Relaxed surfaces of Y10Ge3Bi3 (P-62m)

Miller indices refer to the conventional cell with roughly a = 8.8 Å, c = 6.4 Å. A slab's termination, or an adsorbate's site, needn't be the most stable one. Unless it was free, the lattice is the bulk crystal's, which may come from another functional.

A (0001) slab (6 Bi, 6 Ge and 20 Y atoms), relaxed in r2SCAN with the first 16 atoms held:
32
Lattice="8.8225 0 0 -4.4113 7.6405 0 0 0 26.5013" pbc="T T F"
Y 4.411 2.547 10.721
Y 0 5.094 10.721
Bi 3.482 0 12.408
Y 6.689 0 12.408
Y 1.067 1.848 12.408
Bi -1.741 3.015 12.408
Bi 2.67 4.625 12.408
Y -3.344 5.793 12.408
Y 4.411 2.547 14.094
Y 0 5.094 14.094
Y 2.154 0 15.629
Ge 5.412 0 15.629
Y -1.077 1.865 15.629
Ge 1.705 2.953 15.629
Ge -2.706 4.687 15.629
Y 3.334 5.775 15.629
Y 4.411 2.547 7.64
Y 0 5.094 7.64
Ge 5.341 0 9.044
Ge 1.741 3.015 9.044
Ge -2.67 4.625 9.044
Y 2.235 0 9.311
Y -1.118 1.936 9.311
Y 3.294 5.705 9.311
Y 4.411 2.547 17.253
Y 0 5.094 17.253
Y 6.556 0 18.531
Y 1.133 1.963 18.531
Y -3.278 5.677 18.531
Bi 3.415 0 18.958
Bi -1.708 2.958 18.958
Bi 2.704 4.683 18.958

A (0001) slab (12 Bi, 12 Ge and 40 Y atoms), relaxed in r2SCAN with the first 28 atoms held:
64
Lattice="8.8225 0 0 0 15.2811 0 0 0 28.1876" pbc="T T F"
Bi 3.482 0 12.408
Y 6.689 0 12.408
Y 1.067 1.848 12.408
Bi 7.082 3.015 12.408
Bi 2.67 4.625 12.408
Y 5.478 5.793 12.408
Y 2.277 7.641 12.408
Bi 7.893 7.641 12.408
Y 5.478 9.489 12.408
Bi 2.67 10.656 12.408
Bi 7.082 12.266 12.408
Y 1.067 13.433 12.408
Y 4.411 2.547 14.094
Y 0 5.094 14.094
Y 0 10.187 14.094
Y 4.411 12.734 14.094
Y 2.154 0 15.629
Ge 5.412 0 15.629
Y 7.746 1.865 15.629
Ge 1.705 2.953 15.629
Ge 6.116 4.687 15.629
Y 3.334 5.775 15.629
Ge 1.001 7.641 15.629
Y 6.565 7.641 15.629
Y 3.334 9.506 15.629
Ge 6.116 10.594 15.629
Ge 1.705 12.328 15.629
Y 7.746 13.416 15.629
Y 4.412 2.546 7.764
Y 0 10.187 7.764
Ge 5.416 0.133 9.199
Ge 1.819 2.884 9.198
Ge 6 4.624 9.198
Ge 1.004 7.773 9.199
Ge 6.23 10.525 9.198
Ge 1.589 12.264 9.198
Y 7.755 1.942 9.341
Y 3.264 5.745 9.341
Y 6.626 7.594 9.341
Y 3.344 9.582 9.341
Y 7.675 13.386 9.341
Y 2.215 15.235 9.341
Y 0 5.094 10.465
Y 4.411 12.734 10.465
Y 4.411 2.547 10.789
Y 0 10.187 10.789
Y 0 5.094 17.2
Y 4.412 12.734 17.2
Y 4.411 2.547 17.299
Y 0 10.187 17.299
Y 1.086 1.924 18.48
Y 5.535 5.738 18.48
Y 2.202 7.619 18.48
Y 5.498 9.565 18.48
Y 1.123 13.378 18.48
Y 6.613 15.26 18.48
Bi 3.456 0.067 19.154
Bi 7.037 2.96 19.154
Bi 2.741 4.614 19.154
Bi 7.868 7.707 19.154
Bi 2.626 10.601 19.154
Bi 7.152 12.255 19.154
Y 0 5.094 20.385
Y 4.411 12.734 20.385

A (10-12) slab (12 Bi, 12 Ge and 40 Y atoms), relaxed in r2SCAN:
64
Lattice="8.8225 0 0 0 16.5842 0 0 0 26.5495" pbc="T T F"
Bi 2.84 13.459 7.479
Ge 1.496 5.021 7.989
Y 0.166 7.518 8.152
Y 4.333 16.073 8.348
Y 7.684 4.09 8.37
Y 5.616 12.724 8.401
Bi 7.946 10.696 8.53
Ge 5.339 2.387 8.89
Y 4.253 5.302 8.976
Y 2.198 2.498 9.051
Y 2.211 11 9.161
Y 0.17 13.882 9.151
Y 7.666 0.72 9.733
Bi 2.747 8.054 9.861
Y 5.566 9.233 9.902
Ge 1.688 16.386 10.046
Bi 6.982 6.497 10.389
Ge 6.162 14.773 10.466
Y 1.026 5.503 11.099
Y 3.336 13.806 11.062
Y 4.401 0.719 11.251
Y 0.011 9.058 11.324
Bi 3.462 3.775 11.782
Ge 1.02 12.049 11.769
Y 6.661 12.074 11.788
Y 6.631 3.798 11.854
Y 8.781 14.946 12.167
Y 4.409 6.756 12.314
Y 1.059 2.048 12.526
Y 3.301 10.303 12.58
Ge 6.126 9.343 12.935
Bi 7.056 0.99 12.983
Ge 1.715 7.713 13.614
Bi 2.645 16.066 13.566
Y 7.712 6.752 13.969
Y 5.47 15.007 14.024
Y 8.82 10.299 14.236
Y 4.37 2.109 14.383
Y 2.219 13.257 14.696
Y 2.25 4.981 14.762
Ge 5.431 5.006 14.78
Bi 7.873 13.28 14.768
Y 4.422 7.997 15.226
Y 8.812 16.336 15.299
Y 7.748 3.249 15.487
Y 5.437 11.552 15.451
Ge 1.75 2.282 16.084
Bi 2.571 10.558 16.16
Ge 6.099 0.669 16.503
Y 1.155 7.822 16.647
Bi 7.158 9.001 16.689
Y 3.254 16.335 16.817
Y 4.581 3.173 17.399
Y 6.622 6.055 17.388
Y 6.61 14.557 17.498
Y 8.664 11.753 17.574
Ge 0.928 14.668 17.66
Bi 3.535 6.359 18.019
Y 1.205 4.331 18.148
Y 8.744 0.983 18.201
Y 3.273 12.965 18.18
Y 4.577 9.537 18.398
Ge 5.907 12.034 18.56
Bi 7.251 3.596 19.07

A (10-10) slab (6 Bi, 6 Ge and 20 Y atoms), relaxed in r2SCAN:
32
Lattice="6.4438 0 0 0 8.8225 0 0 0 28.9712" pbc="T T F"
Bi 3.222 6.236 7.448
Ge 0 2.54 7.901
Y 1.554 0.07 8.165
Y 4.889 0.07 8.165
Y 3.222 3.315 8.59
Y 0 5.437 8.728
Y 3.222 6.501 10.591
Bi 3.222 0.963 10.684
Y 0 2.302 10.744
Ge 0 7.789 10.664
Y 3.222 3.346 12.525
Y 0 5.501 12.54
Y 1.54 8.821 13.209
Y 4.904 8.821 13.209
Bi 3.222 6.153 13.648
Ge 0 2.715 13.655
Bi 3.222 1.741 15.324
Ge 0 7.127 15.317
Y 1.54 4.41 15.763
Y 4.904 4.41 15.763
Y 0 1.09 16.431
Y 3.222 7.757 16.446
Y 0 6.713 18.227
Ge 0 3.378 18.308
Bi 3.222 5.374 18.287
Y 3.222 2.09 18.381
Y 0 1.026 20.243
Y 3.222 7.726 20.381
Y 1.554 4.481 20.807
Y 4.889 4.481 20.807
Ge 0 6.951 21.07
Bi 3.222 1.825 21.523

A (11-22) slab (12 Bi, 12 Ge and 40 Y atoms), relaxed in r2SCAN with the first 32 atoms held:
64
Lattice="10.9252 0 0 0 15.2811 0 0 0 24.5685" pbc="T T F"
Y 8.402 5.793 10.291
Ge 2.992 7.641 10.252
Y 8.402 9.489 10.291
Ge 2.424 2.953 10.667
Ge 2.424 12.328 10.667
Y 2.061 0 10.932
Y 4.706 5.094 10.901
Y 4.706 10.187 10.901
Y 7.424 0 11.005
Y 10.258 2.547 11.023
Y 10.258 12.734 11.023
Bi 7.107 3.015 11.236
Bi 7.107 12.266 11.236
Y 1.108 5.775 11.628
Y 1.108 9.506 11.628
Bi 6.452 7.641 11.715
Ge 10.355 0 12.854
Y 4.839 1.848 12.892
Y 4.839 13.433 12.892
Ge 9.787 4.687 13.269
Ge 9.787 10.594 13.269
Y 1.144 2.547 13.503
Y 9.424 7.641 13.534
Y 1.144 12.734 13.503
Y 6.696 5.094 13.625
Y 3.862 7.641 13.606
Y 6.696 10.187 13.625
Bi 3.545 4.625 13.838
Bi 3.545 10.656 13.838
Y 8.471 1.865 14.23
Y 8.471 13.416 14.23
Bi 2.889 0 14.317
Y 1.361 1.899 8.033
Y 1.361 13.382 8.033
Ge 6.646 0 8.068
Y 7.978 2.609 8.176
Ge 5.848 4.707 8.223
Ge 5.848 10.574 8.223
Y 7.978 12.672 8.176
Y 2.925 5.122 8.266
Y 2.925 10.159 8.266
Bi 10.624 4.574 8.388
Bi 10.624 10.708 8.388
Y 5.762 7.641 8.476
Y 0.081 7.641 8.666
Bi 10.008 0 8.92
Y 4.686 1.873 9.074
Y 4.686 13.408 9.074
Ge 6.747 7.641 15.391
Y 1.239 5.786 15.525
Y 1.239 9.495 15.525
Ge 6.232 3.051 15.822
Ge 6.232 12.23 15.822
Y 0.033 0 15.922
Y 6.065 0 15.919
Y 8.68 5.013 16.138
Y 8.68 10.268 16.138
Y 3.348 2.547 16.304
Y 3.348 12.734 16.304
Y 4.879 5.736 16.541
Y 4.879 9.545 16.541
Bi 0.14 2.961 16.625
Bi 0.14 12.32 16.625
Bi 10.167 7.641 16.947
